Relaxed surfaces of CaB2C6 (Cmmm)

Miller indices refer to the conventional cell with roughly a = 5.2 Å, b = 9.0 Å, c = 4.5 Å. A slab's termination, or an adsorbate's site, needn't be the most stable one. Unless it was free, the lattice is the bulk crystal's, which may come from another functional.

A (001) slab (12 B, 36 C and 6 Ca atoms), relaxed in r2SCAN:
54
Lattice="5.1897 0 0 0.0523 8.9585 0 0 0 28.3822" pbc="T T F"
Ca 0 0 7.731
C 2.658 2.963 9.699
C 5.161 2.967 9.714
B 1.312 3.73 9.658
C 3.917 3.682 9.684
B 3.93 5.228 9.658
C 1.325 5.277 9.684
C 0.081 5.991 9.714
C 2.584 5.996 9.699
B 1.324 0.76 9.785
C 3.892 0.798 9.784
C 2.652 1.53 9.754
C 5.159 1.528 9.769
C 0.083 7.431 9.769
C 2.59 7.429 9.754
C 1.35 8.161 9.784
B 3.918 8.199 9.785
Ca 2.621 4.479 11.915
Ca 0 0 11.993
B 1.319 0.757 14.22
C 3.892 0.796 14.219
C 2.65 1.519 14.203
C 5.158 1.522 14.211
C 2.653 2.958 14.172
C 5.161 2.96 14.179
B 1.302 3.723 14.163
C 3.918 3.683 14.163
B 3.94 5.236 14.163
C 1.324 5.275 14.163
C 0.081 5.999 14.179
C 2.589 6.001 14.172
C 0.084 7.437 14.211
C 2.592 7.439 14.203
C 1.35 8.162 14.219
B 3.923 8.202 14.22
Ca 2.621 4.479 16.389
Ca 0 0 16.467
C 5.159 2.95 18.629
C 2.652 2.952 18.613
B 1.297 3.719 18.597
C 3.919 3.682 18.598
B 3.945 5.239 18.597
C 1.323 5.277 18.598
C 0.083 6.009 18.629
C 2.59 6.007 18.613
B 1.309 0.749 18.724
C 3.894 0.798 18.698
C 2.649 1.512 18.669
C 5.152 1.516 18.684
C 0.09 7.442 18.684
C 2.593 7.447 18.669
C 1.348 8.161 18.698
B 3.933 8.21 18.724
Ca 2.621 4.479 20.651

A (001) slab (6 B, 18 C and 3 Ca atoms), relaxed in r2SCAN with the first 9 atoms held:
27
Lattice="5.1635 0 0 2.5818 4.502 0 0 0 26.1552" pbc="T T F"
C 1.336 0.73 11.964
C 3.828 0.73 11.964
C 2.582 1.447 11.964
B 5.164 1.521 11.964
B 2.582 2.981 11.964
C 5.164 3.055 11.964
C 3.917 3.772 11.964
C 6.41 3.772 11.964
Ca 0 0 14.191
C 1.342 0.723 7.509
C 3.822 0.723 7.509
C 2.582 1.435 7.515
B 5.164 1.51 7.468
B 2.582 2.992 7.468
C 5.164 3.067 7.515
C 3.923 3.779 7.509
C 6.404 3.779 7.509
Ca 0 0 9.717
C 1.335 0.729 16.438
C 3.828 0.729 16.438
B 5.164 1.522 16.444
B 2.582 2.98 16.444
C 3.917 3.773 16.438
C 6.41 3.773 16.438
C 2.582 1.447 16.452
C 5.164 3.055 16.452
Ca 0 0 18.602
